Relaxed structures: Cmcm Pd3Te2(010) on Fm-3m Cu(111)

3 cells of Pd3Te2(010) on 17 of Cu(111), with [10-1] along [3-41]; the film is strained by +2.7% and −1.4% in the plane and −0.6% along its normal. The learned potential PET-MAD placed the film on the substrate, for up to three pairs of terminations. DFT then relaxed up to 6 Å on each side of the interface, with the rest of the substrate held and the rest of the film rigid, and the same atoms of each slab alone.

The interface (102 Cu, 36 Pd and 24 Te atoms), relaxed in r2SCAN+rVV10:
162
Lattice="-2.5239 8.7432 0 -8.8338 -6.5574 0 0 0 36" pbc="T T F"
Cu -8.833 -3.648 6.563
Cu -6.309 -3.648 6.563
Cu -10.095 -1.462 6.563
Cu -7.571 -1.462 6.563
Cu -5.047 -1.462 6.563
Cu -2.523 -1.462 6.563
Cu -8.833 0.724 6.563
Cu -6.309 0.724 6.563
Cu -3.785 0.724 6.563
Cu -1.261 0.724 6.563
Cu -10.095 2.909 6.563
Cu -7.571 2.909 6.563
Cu -5.047 2.909 6.563
Cu -2.523 2.909 6.563
Cu -6.309 5.095 6.563
Cu -3.785 5.095 6.563
Cu -2.523 7.281 6.563
Cu -8.834 -5.106 8.591
Cu -7.572 -2.92 8.591
Cu -5.048 -2.92 8.591
Cu -8.834 -0.734 8.591
Cu -6.31 -0.734 8.591
Cu -3.786 -0.734 8.591
Cu -1.262 -0.734 8.591
Cu -10.096 1.452 8.591
Cu -7.572 1.452 8.591
Cu -5.048 1.452 8.591
Cu -2.524 1.452 8.591
Cu -8.834 3.638 8.591
Cu -6.31 3.638 8.591
Cu -3.786 3.638 8.591
Cu -1.262 3.638 8.591
Cu -5.048 5.824 8.591
Cu -2.524 5.824 8.591
Cu -7.567 -4.369 10.623
Cu -8.829 -2.184 10.623
Cu -6.305 -2.184 10.623
Cu -3.781 -2.184 10.623
Cu -10.091 0.002 10.623
Cu -7.567 0.002 10.623
Cu -5.043 0.002 10.623
Cu -2.519 0.002 10.623
Cu -11.353 2.188 10.623
Cu -8.829 2.188 10.623
Cu -6.305 2.188 10.623
Cu -3.781 2.188 10.623
Cu -1.257 2.188 10.623
Cu -7.567 4.374 10.623
Cu -5.043 4.374 10.623
Cu -2.519 4.374 10.623
Cu -3.781 6.56 10.623
Cu -6.318 -3.653 12.676
Cu -8.845 -3.642 12.663
Cu -10.085 -1.46 12.663
Cu -7.571 -1.454 12.679
Cu -5.059 -1.451 12.686
Cu -2.542 -1.443 12.666
Cu -8.84 0.732 12.704
Cu -6.329 0.73 12.705
Cu -3.818 0.726 12.672
Cu -1.279 0.737 12.655
Cu -10.098 2.914 12.668
Cu -7.586 2.902 12.692
Cu -5.054 2.905 12.687
Cu -2.536 2.912 12.673
Cu -6.324 5.091 12.657
Cu -3.796 5.096 12.663
Cu -2.53 7.291 12.667
Cu -8.829 -5.109 14.686
Cu -7.584 -2.927 14.699
Cu -5.035 -2.904 14.7
Cu -8.803 -0.729 14.732
Cu -1.262 -0.69 14.686
Cu -2.569 1.431 14.7
Cu -10.097 1.483 14.748
Cu -6.288 3.637 14.712
Cu -3.758 3.646 14.742
Cu -1.274 3.646 14.713
Cu -2.489 5.807 14.666
Cu -5.063 5.859 14.663
Cu -6.306 -0.716 14.768
Cu -3.796 -0.709 14.77
Cu -7.566 1.466 14.824
Cu -5.06 1.46 14.773
Cu -8.832 3.633 14.754
Cu -1.303 2.123 16.609
Cu -3.689 6.564 16.566
Cu -6.348 -2.267 16.698
Cu -8.848 -2.23 16.743
Cu -10.087 0.029 16.689
Cu -7.497 4.377 16.685
Cu -5.003 4.48 16.666
Cu -7.63 -4.408 16.767
Cu -3.772 -2.168 16.801
Cu -5.052 0.023 16.85
Cu -2.506 -0.05 16.849
Cu -0.009 0.001 16.82
Cu -3.753 2.19 16.804
Cu -7.559 -0.036 16.871
Cu -8.816 2.197 16.908
Cu -6.269 2.237 16.879
Cu -2.496 4.365 16.93
Pd -6.144 -4.475 18.874
Pd -5.356 -1.672 18.902
Pd -9.235 -0.83 18.892
Pd -0.945 2.921 18.914
Pd -4.767 3.457 18.904
Pd -4.496 6.436 18.866
Te -1.376 0.289 19.338
Te -5.131 0.925 19.424
Te -8.954 1.704 19.505
Te -2.665 4.704 19.89
Te -7.617 -2.627 19.997
Te -6.451 5.212 20.04
Pd -3.005 2.104 20.84
Pd -2.288 7.231 20.806
Pd -8.127 -5.199 20.859
Pd -3.448 -0.813 20.879
Pd -7.229 -0.115 20.865
Pd -6.823 2.694 20.853
Pd -2.646 4.629 22.541
Pd -7.65 -2.665 22.595
Pd -6.423 5.372 22.614
Te -5.462 -0.968 22.897
Te -9.286 -0.26 22.878
Te -1.048 2.234 22.861
Te -4.821 2.946 22.877
Te -8.616 3.659 22.9
Te -4.21 7.039 22.865
Pd -3.252 0.633 23.328
Pd -7.047 1.333 23.344
Pd -10.841 2.083 23.324
Pd -7.924 -4.118 24.981
Pd -3.64 -1.928 24.983
Pd -7.426 -1.199 24.983
Pd -2.876 3.168 24.981
Pd -6.662 3.896 24.981
Pd -2.378 6.087 24.983
Te -3.26 0.619 25.989
Te -7.046 1.347 25.989
Te -10.832 2.076 25.989
Te -5.78 -3.024 26.152
Te -9.566 -2.296 26.152
Te -4.518 4.991 26.152
Pd -5.417 -0.527 27.194
Pd -9.203 0.201 27.194
Pd -1.101 1.77 27.19
Pd -4.887 2.499 27.19
Pd -8.673 3.227 27.19
Pd -4.155 7.487 27.194
Pd -5.768 -3.025 28.753
Pd -9.554 -2.296 28.753
Pd -4.506 4.99 28.753
Te -7.961 -4.705 29.272
Te -3.586 -1.339 29.279
Te -7.372 -0.611 29.279
Te -2.913 2.581 29.272
Te -6.699 3.31 29.272
Te -2.324 6.675 29.279
Pd -1.353 0.255 29.449
Pd -5.139 0.983 29.449
Pd -8.925 1.712 29.449

The strained slab of Cmcm Pd3Te2(010) alone (36 Pd and 24 Te atoms), relaxed in r2SCAN+rVV10:
60
Lattice="-2.5239 8.7432 0 -8.8338 -6.5574 0 0 0 24" pbc="T T F"
Pd -6.043 -4.468 6.821
Pd -5.514 -1.573 6.821
Pd -9.296 -0.846 6.821
Pd -0.995 2.817 6.82
Pd -4.783 3.547 6.821
Pd -4.249 6.44 6.819
Te -1.362 0.257 7.265
Te -5.149 0.987 7.265
Te -8.934 1.714 7.266
Te -7.67 -2.658 7.656
Te -2.622 4.628 7.653
Te -6.408 5.36 7.654
Pd -8.104 -5.254 8.645
Pd -3.454 -0.791 8.646
Pd -7.24 -0.06 8.648
Pd -3.056 2.034 8.645
Pd -6.842 2.765 8.646
Pd -2.192 7.222 8.647
Pd -7.671 -2.657 10.29
Pd -2.622 4.629 10.288
Pd -6.409 5.357 10.288
Te -5.466 -0.992 10.654
Te -9.251 -0.263 10.654
Te -1.043 2.235 10.653
Te -4.828 2.964 10.653
Te -8.615 3.693 10.653
Te -4.204 7.022 10.654
Pd -3.254 0.622 11.119
Pd -7.04 1.351 11.119
Pd -10.826 2.078 11.119
Pd -7.925 -4.116 12.741
Pd -3.64 -1.926 12.743
Pd -7.426 -1.197 12.743
Pd -2.877 3.17 12.741
Pd -6.663 3.898 12.741
Pd -2.379 6.089 12.743
Te -3.261 0.621 13.749
Te -7.046 1.349 13.749
Te -10.832 2.078 13.749
Te -5.781 -3.022 13.912
Te -9.566 -2.293 13.912
Te -4.519 4.993 13.912
Pd -5.418 -0.525 14.954
Pd -9.204 0.203 14.954
Pd -1.102 1.772 14.95
Pd -4.888 2.501 14.95
Pd -8.674 3.23 14.95
Pd -4.156 7.489 14.954
Pd -5.769 -3.022 16.513
Pd -9.555 -2.294 16.513
Pd -4.507 4.992 16.513
Te -7.962 -4.702 17.032
Te -3.587 -1.337 17.039
Te -7.373 -0.609 17.039
Te -2.914 2.584 17.032
Te -6.7 3.312 17.032
Te -2.325 6.677 17.039
Pd -1.354 0.257 17.209
Pd -5.14 0.985 17.209
Pd -8.926 1.714 17.209

The interface (102 Cu, 36 Pd and 24 Te atoms), relaxed in r2SCAN+rVV10:
162
Lattice="-2.5239 8.7432 0 -8.8338 -6.5574 0 0 0 35.84" pbc="T T F"
Cu -8.833 -3.648 6.551
Cu -6.309 -3.648 6.551
Cu -10.095 -1.462 6.551
Cu -7.571 -1.462 6.551
Cu -5.047 -1.462 6.551
Cu -2.523 -1.462 6.551
Cu -8.833 0.724 6.551
Cu -6.309 0.724 6.551
Cu -3.785 0.724 6.551
Cu -1.261 0.724 6.551
Cu -10.095 2.909 6.551
Cu -7.571 2.909 6.551
Cu -5.047 2.909 6.551
Cu -2.523 2.909 6.551
Cu -6.309 5.095 6.551
Cu -3.785 5.095 6.551
Cu -2.523 7.281 6.551
Cu -8.834 -5.106 8.579
Cu -7.572 -2.92 8.579
Cu -5.048 -2.92 8.579
Cu -8.834 -0.734 8.579
Cu -6.31 -0.734 8.579
Cu -3.786 -0.734 8.579
Cu -1.262 -0.734 8.579
Cu -10.096 1.452 8.579
Cu -7.572 1.452 8.579
Cu -5.048 1.452 8.579
Cu -2.524 1.452 8.579
Cu -8.834 3.638 8.579
Cu -6.31 3.638 8.579
Cu -3.786 3.638 8.579
Cu -1.262 3.638 8.579
Cu -5.048 5.824 8.579
Cu -2.524 5.824 8.579
Cu -7.567 -4.369 10.611
Cu -8.829 -2.184 10.611
Cu -6.305 -2.184 10.611
Cu -3.781 -2.184 10.611
Cu -10.091 0.002 10.611
Cu -7.567 0.002 10.611
Cu -5.043 0.002 10.611
Cu -2.519 0.002 10.611
Cu -11.353 2.188 10.611
Cu -8.829 2.188 10.611
Cu -6.305 2.188 10.611
Cu -3.781 2.188 10.611
Cu -1.257 2.188 10.611
Cu -7.567 4.374 10.611
Cu -5.043 4.374 10.611
Cu -2.519 4.374 10.611
Cu -3.781 6.56 10.611
Cu -6.323 -3.651 12.64
Cu -7.574 -1.458 12.643
Cu -5.047 -1.452 12.639
Cu -6.297 5.088 12.641
Cu -8.855 -3.653 12.657
Cu -10.1 -1.464 12.656
Cu -2.522 -1.461 12.672
Cu -8.841 0.737 12.66
Cu -6.314 0.747 12.663
Cu -3.79 0.739 12.678
Cu -1.278 0.725 12.692
Cu -10.112 2.924 12.669
Cu -7.582 2.917 12.673
Cu -5.052 2.909 12.677
Cu -2.534 2.903 12.69
Cu -3.785 5.086 12.666
Cu -2.533 7.289 12.667
Cu -5.024 -2.936 14.613
Cu -7.595 -2.932 14.668
Cu -8.814 -0.732 14.676
Cu -6.298 -0.706 14.656
Cu -3.771 -0.712 14.695
Cu -10.09 1.491 14.7
Cu -7.576 1.47 14.74
Cu -8.842 3.649 14.729
Cu -6.295 3.636 14.721
Cu -1.257 3.644 14.731
Cu -5.014 5.815 14.709
Cu -2.514 5.83 14.691
Cu -8.841 -5.086 14.752
Cu -1.256 -0.717 14.757
Cu -5.036 1.47 14.756
Cu -2.524 1.462 14.801
Cu -3.782 3.625 14.755
Cu -6.27 -2.221 16.534
Cu -3.789 -2.188 16.63
Cu -10.063 0.034 16.638
Cu -7.534 -0.029 16.733
Cu -5.066 -0.024 16.729
Cu -7.552 4.368 16.702
Cu -2.514 4.378 16.741
Cu -8.791 -6.518 16.797
Cu -7.533 -4.364 16.822
Cu -8.804 -2.163 16.777
Cu -8.815 2.197 16.827
Cu -6.29 2.182 16.801
Cu -1.271 2.186 16.834
Cu -5.058 4.375 16.807
Cu -3.751 6.556 16.772
Cu -2.518 -0.006 16.874
Cu -3.786 2.165 16.937
Pd -6.694 -1.682 18.881
Pd -10.299 -1.074 18.887
Pd -5.32 6.185 18.912
Te -8.833 -3.454 19.095
Te -8.154 0.709 19.136
Te -3.746 3.856 19.111
Te -3.099 7.791 19.118
Te -4.35 -0.191 19.172
Te -7.581 4.662 19.218
Pd -2.188 1.434 19.312
Pd -9.779 2.989 19.275
Pd -5.932 2.271 19.435
Pd -6.864 -3.219 21.205
Pd -2.543 -1.036 21.24
Pd -6.324 -0.245 21.233
Pd -10.121 0.445 21.211
Pd -1.802 4.007 21.233
Pd -5.6 4.731 21.261
Te -2.167 1.491 22.121
Te -9.765 2.978 22.11
Te -5.96 2.238 22.197
Te -4.708 -2.132 22.383
Te -8.489 -1.395 22.364
Te -3.431 5.865 22.372
Pd -8.861 -3.965 23.325
Pd -0.536 -0.312 23.333
Pd -4.316 0.419 23.348
Pd -8.142 1.162 23.332
Pd -3.788 3.313 23.338
Pd -7.619 4.051 23.35
Pd -4.701 -2.135 24.98
Pd -8.487 -1.407 24.98
Pd -3.439 5.879 24.98
Te -6.9 -3.758 25.426
Te -2.5 -0.516 25.429
Te -6.285 0.213 25.429
Te -10.071 0.941 25.429
Te -1.852 3.528 25.426
Te -5.638 4.257 25.426
Pd -9.116 -5.416 25.814
Pd -4.068 1.87 25.814
Pd -7.854 2.599 25.814
Pd -4.904 -3.55 27.431
Pd -8.69 -2.821 27.431
Pd -4.505 -0.722 27.436
Pd -8.291 0.007 27.436
Pd -3.643 4.465 27.431
Pd -3.243 7.293 27.436
Te -9.115 -5.416 28.46
Te -4.068 1.87 28.46
Te -7.854 2.599 28.46
Te -6.602 -1.77 28.852
Te -10.387 -1.042 28.852
Te -5.34 6.244 28.852
Pd -6.955 -4.333 29.295
Pd -2.441 0.06 29.297
Pd -6.227 0.788 29.297
Pd -10.013 1.517 29.297
Pd -1.908 2.953 29.295
Pd -5.694 3.681 29.295

The strained slab of Cmcm Pd3Te2(010) alone (36 Pd and 24 Te atoms), relaxed in r2SCAN+rVV10:
60
Lattice="-2.5239 8.7432 0 -8.8338 -6.5574 0 0 0 24" pbc="T T F"
Pd -6.638 -1.734 6.694
Te -7.641 4.782 6.819
Pd -1.699 5.54 6.823
Te -8.998 -3.264 6.947
Te -4.19 -0.347 6.945
Te -8.207 0.436 6.889
Pd -5.263 6.113 6.863
Te -3.802 3.79 7.107
Te -3.088 7.913 7.092
Pd -2.21 1.482 7.473
Pd -9.379 2.849 7.576
Pd -6.573 2.416 7.655
Pd -7.02 -3.246 8.922
Pd -6.11 -0.281 8.931
Pd -2.521 -1.047 9.106
Pd -10.116 0.537 9.077
Pd -1.789 4.006 9.11
Pd -5.486 4.566 9.136
Te -2.168 1.483 10.114
Te -9.726 3.077 10.144
Te -4.717 -2.252 10.242
Te -8.425 -1.32 10.248
Te -5.971 2.101 10.172
Te -3.407 5.873 10.304
Pd -8.883 -3.889 11.266
Pd -0.518 -0.275 11.274
Pd -4.286 0.311 11.274
Pd -8.217 1.188 11.32
Pd -3.785 3.265 11.284
Pd -7.485 3.995 11.313
Pd -4.694 -2.146 12.913
Pd -8.48 -1.417 12.913
Pd -3.432 5.869 12.913
Te -6.893 -3.768 13.359
Te -2.493 -0.526 13.362
Te -6.279 0.202 13.362
Te -10.065 0.931 13.362
Te -1.845 3.518 13.359
Te -5.631 4.246 13.359
Pd -9.109 -5.426 13.747
Pd -4.061 1.86 13.747
Pd -7.847 2.588 13.747
Pd -4.898 -3.56 15.364
Pd -8.684 -2.832 15.364
Pd -4.498 -0.732 15.369
Pd -8.284 -0.004 15.369
Pd -3.636 4.454 15.364
Pd -3.237 7.282 15.369
Te -9.109 -5.427 16.393
Te -4.061 1.859 16.393
Te -7.847 2.588 16.393
Te -6.595 -1.781 16.785
Te -10.381 -1.052 16.785
Te -5.333 6.234 16.785
Pd -6.949 -4.344 17.228
Pd -2.435 0.049 17.23
Pd -6.221 0.778 17.23
Pd -10.006 1.506 17.23
Pd -1.901 2.942 17.228
Pd -5.687 3.671 17.228

The interface (102 Cu, 36 Pd and 24 Te atoms), relaxed in r2SCAN+rVV10:
162
Lattice="-2.5239 8.7432 0 -8.8338 -6.5574 0 0 0 38.4" pbc="T T F"
Cu -8.833 -3.648 7.101
Cu -6.309 -3.648 7.101
Cu -10.095 -1.462 7.101
Cu -7.571 -1.462 7.101
Cu -5.047 -1.462 7.101
Cu -2.523 -1.462 7.101
Cu -8.833 0.724 7.101
Cu -6.309 0.724 7.101
Cu -3.785 0.724 7.101
Cu -1.261 0.724 7.101
Cu -10.095 2.909 7.101
Cu -7.571 2.909 7.101
Cu -5.047 2.909 7.101
Cu -2.523 2.909 7.101
Cu -6.309 5.095 7.101
Cu -3.785 5.095 7.101
Cu -2.523 7.281 7.101
Cu -8.834 -5.106 9.128
Cu -7.572 -2.92 9.128
Cu -5.048 -2.92 9.128
Cu -8.834 -0.734 9.128
Cu -6.31 -0.734 9.128
Cu -3.786 -0.734 9.128
Cu -1.262 -0.734 9.128
Cu -10.096 1.452 9.128
Cu -7.572 1.452 9.128
Cu -5.048 1.452 9.128
Cu -2.524 1.452 9.128
Cu -8.834 3.638 9.128
Cu -6.31 3.638 9.128
Cu -3.786 3.638 9.128
Cu -1.262 3.638 9.128
Cu -5.048 5.824 9.128
Cu -2.524 5.824 9.128
Cu -7.567 -4.369 11.161
Cu -8.829 -2.184 11.161
Cu -6.305 -2.184 11.161
Cu -3.781 -2.184 11.161
Cu -10.091 0.002 11.161
Cu -7.567 0.002 11.161
Cu -5.043 0.002 11.161
Cu -2.519 0.002 11.161
Cu -11.353 2.188 11.161
Cu -8.829 2.188 11.161
Cu -6.305 2.188 11.161
Cu -3.781 2.188 11.161
Cu -1.257 2.188 11.161
Cu -7.567 4.374 11.161
Cu -5.043 4.374 11.161
Cu -2.519 4.374 11.161
Cu -3.781 6.56 11.161
Cu -8.853 -3.644 13.212
Cu -6.326 -3.646 13.216
Cu -10.11 -1.453 13.227
Cu -7.593 -1.461 13.213
Cu -5.054 -1.468 13.204
Cu -2.528 -1.468 13.208
Cu -8.834 0.719 13.219
Cu -6.316 0.727 13.195
Cu -3.792 0.721 13.199
Cu -1.272 0.716 13.201
Cu -10.101 2.907 13.199
Cu -7.578 2.91 13.205
Cu -5.053 2.915 13.204
Cu -2.527 2.916 13.216
Cu -6.316 5.094 13.217
Cu -3.796 5.106 13.22
Cu -2.529 7.285 13.215
Cu -8.838 -5.106 15.227
Cu -6.31 -0.732 15.217
Cu -3.771 -0.734 15.24
Cu -5.041 1.461 15.236
Cu -2.52 1.451 15.247
Cu -3.786 3.651 15.245
Cu -7.601 -2.902 15.258
Cu -5.047 -2.922 15.255
Cu -8.849 -0.732 15.312
Cu -1.273 -0.736 15.261
Cu -10.079 1.447 15.258
Cu -7.548 1.457 15.261
Cu -8.829 3.626 15.25
Cu -6.31 3.638 15.263
Cu -1.264 3.679 15.291
Cu -5.056 5.841 15.289
Cu -2.533 5.854 15.282
Cu -7.562 -4.371 17.215
Cu -5.043 -0.04 17.21
Cu -11.346 2.158 17.241
Cu -1.272 2.245 17.241
Cu -6.308 -2.212 17.253
Cu -3.802 -2.19 17.35
Cu -7.517 -0.04 17.271
Cu -2.481 -0.027 17.331
Cu -8.828 2.116 17.299
Cu -6.242 2.173 17.321
Cu -3.742 2.22 17.271
Cu -7.561 4.396 17.301
Cu -5.052 4.414 17.282
Cu -2.59 4.423 17.305
Cu -10.132 -0.03 17.401
Cu -3.819 6.553 17.373
Cu -8.814 -2.135 17.535
Te -8.903 -5.081 19.391
Pd -6.155 -0.892 19.413
Te -3.963 0.66 19.438
Pd -6.562 -3.629 19.47
Pd -8.653 0.469 19.464
Te -7.513 2.898 19.472
Pd -4.622 3.261 19.493
Pd -1.64 3.65 19.476
Pd -2.734 7.491 19.543
Pd -8.32 -1.905 21.073
Pd -3.262 5.223 21.157
Pd -4.728 -2.564 21.427
Te -2.24 -1.309 21.47
Te -10.008 0.288 21.703
Te -5.616 4.004 21.839
Te -6.252 -0.287 21.939
Te -6.942 -4.229 22.044
Te -1.923 2.953 21.98
Pd -0.205 0.464 22.116
Pd -7.845 2.077 22.134
Pd -4.25 1.542 22.153
Pd -3.216 6.855 23.709
Pd -8.748 -3.151 23.766
Pd -4.399 -1.082 23.818
Pd -8.235 -0.341 23.779
Pd -3.725 4.03 23.816
Pd -7.494 4.74 23.906
Te -0.294 0.728 24.8
Te -4.08 1.457 24.8
Te -7.866 2.185 24.8
Te -6.604 -2.187 25.039
Te -1.556 5.099 25.039
Te -5.342 5.828 25.039
Pd -6.976 -4.73 25.998
Pd -2.443 -0.372 25.996
Pd -6.23 0.356 25.996
Pd -10.015 1.085 25.996
Pd -1.928 2.556 25.998
Pd -5.714 3.284 25.998
Pd -6.612 -2.185 27.596
Pd -1.564 5.101 27.596
Pd -5.35 5.83 27.596
Te -8.818 -3.93 28.24
Te -4.402 -0.446 28.236
Te -8.188 0.283 28.236
Te -3.77 3.356 28.24
Te -7.556 4.085 28.24
Te -3.14 7.569 28.236
Pd -2.194 1.09 28.469
Pd -5.98 1.819 28.469
Pd -9.765 2.548 28.469
Pd -6.808 -3.553 29.983
Pd -2.62 -1.535 29.984
Pd -6.406 -0.807 29.984
Pd -10.192 -0.078 29.984
Pd -1.76 3.733 29.983
Pd -5.546 4.461 29.983
Te -4.713 -2.548 31.338
Te -8.498 -1.819 31.338
Te -3.451 5.467 31.338

The strained slab of Cmcm Pd3Te2(010) alone (36 Pd and 24 Te atoms), relaxed in r2SCAN+rVV10:
60
Lattice="-2.5239 8.7432 0 -8.8338 -6.5574 0 0 0 25.92" pbc="T T F"
Te -2.187 1.071 6.573
Te -5.973 1.802 6.573
Te -9.759 2.53 6.574
Pd -8.922 -4.453 7.871
Pd -4.289 0.042 7.872
Pd -8.074 0.768 7.869
Pd -3.872 2.833 7.871
Pd -7.659 3.56 7.874
Pd -3.026 8.055 7.871
Pd -4.711 -2.575 9.4
Pd -8.497 -1.846 9.399
Pd -3.449 5.442 9.4
Te -6.924 -4.109 9.653
Te -2.5 -1.036 9.651
Te -6.286 -0.309 9.652
Te -10.07 0.42 9.652
Te -1.876 3.178 9.653
Te -5.66 3.906 9.653
Pd -0.298 0.707 10.278
Pd -4.089 1.438 10.279
Pd -7.858 2.157 10.279
Pd -8.755 -3.289 11.932
Pd -4.47 -1.123 11.928
Pd -8.259 -0.394 11.928
Pd -3.707 3.997 11.93
Pd -7.494 4.726 11.931
Pd -3.209 6.892 11.93
Te -0.304 0.709 12.842
Te -4.09 1.438 12.842
Te -7.876 2.166 12.842
Te -6.614 -2.206 13.08
Te -1.566 5.08 13.08
Te -5.352 5.809 13.08
Pd -6.987 -4.749 14.039
Pd -2.454 -0.391 14.038
Pd -6.24 0.337 14.038
Pd -10.026 1.066 14.038
Pd -1.939 2.537 14.039
Pd -5.724 3.265 14.039
Pd -6.622 -2.204 15.638
Pd -1.574 5.082 15.638
Pd -5.36 5.811 15.638
Te -8.828 -3.949 16.282
Te -4.412 -0.465 16.277
Te -8.198 0.264 16.277
Te -3.78 3.337 16.282
Te -7.566 4.066 16.282
Te -3.15 7.55 16.277
Pd -2.204 1.072 16.511
Pd -5.99 1.8 16.511
Pd -9.776 2.529 16.511
Pd -6.818 -3.572 18.024
Pd -2.63 -1.554 18.025
Pd -6.416 -0.826 18.025
Pd -10.202 -0.097 18.025
Pd -1.77 3.714 18.024
Pd -5.556 4.442 18.024
Te -4.723 -2.566 19.38
Te -8.509 -1.838 19.38
Te -3.461 5.448 19.38
